Relaxed point defects in ScTaO4 (P2/c)

Each is one defect in a periodic cell, named by the atoms that it adds and removes. Nearby atoms may have rearranged, and its site needn't be the most stable one. Unless it was free, the lattice is the bulk crystal's, which may come from another functional.

One interstitial Li atom (LiO32Sc8Ta8, net moment 1 μB), relaxed in r2SCAN with the lattice free:
49
Lattice="4.6794 5.7191 5.1202 4.6794 -5.7191 5.1202 -9.0785 0 -20.4752" pbc="T T T"
O -5.452 -0.592 -15.049
Ta -4.403 1.019 -14.082
O -3.143 2.198 -13.3
O -3.198 -3.56 -13.227
O -3.376 -0.585 -13.157
O -3.416 5.086 -13.164
Sc -1.946 -3.869 -11.495
Ta -4.491 -0.908 -11.533
Sc -2.081 1.897 -11.517
O -3.253 -2.249 -10.809
O -3.22 3.567 -10.73
O -3.453 0.642 -10.569
O -0.771 -0.601 -9.925
O -0.974 2.203 -9.756
O -0.966 -3.487 -9.731
Sc -2.202 -1.846 -9.02
Ta 0.272 0.987 -9.002
Sc -2.1 3.873 -8.926
O -0.849 -5.078 -7.378
O -0.802 0.685 -7.323
O -1.082 -2.152 -7.217
O -1.049 3.47 -7.137
Ta 0.189 -1.011 -6.413
Li 0.189 2.151 -6.413
O 1.179 0.685 -5.504
O -0.886 -0.633 -4.782
O -1.104 2.16 -4.72
Ta 0.106 0.987 -3.824
O 1.343 -3.487 -3.095
O 1.352 2.203 -3.07
O 1.148 -0.601 -2.901
O 1.15 5.127 -2.897
Sc 2.323 -3.869 -1.331
Ta 0.048 -0.997 -1.296
Sc 2.458 1.897 -1.31
O 1.28 -2.189 -0.497
O 1.294 3.527 -0.49
O 1.08 0.624 -0.364
O 3.753 -0.585 0.331
O 3.521 2.198 0.474
Sc 2.402 -1.858 1.253
Ta 4.78 1.019 1.256
Sc 2.374 3.861 1.276
O 3.697 -5.096 2.893
O 3.724 0.604 2.874
O 3.483 -2.192 3.019
O 3.497 3.53 3.026
Ta 4.728 -1.014 3.824
O 5.732 0.604 4.775
